Relaxed crystal structures

Mn3Ni (Fm-3m), relaxed in r2SCAN:
{"group": "Fm-3m", "cell": {"a": 5.967}, "sites": [["Ni", "4a", 0, 0, 0], ["Mn", "4b", 0.5, 0.5, 0.5], ["Mn", "8c", 0.25, 0.25, 0.25]]}

Fe3Ni (P42/mmc), relaxed in r2SCAN:
{"group": "P4_2/mmc", "cell": {"a": 5.734, "c": 5.644}, "sites": [["Ni", "2a", 0, 0, 0], ["Ni", "2d", 0, 0.5, 0.5], ["Fe", "2b", 0.5, 0.5, 0], ["Fe", "2c", 0, 0.5, 0], ["Fe", "8n", 0.2502, 0.2502, 0.25]]}
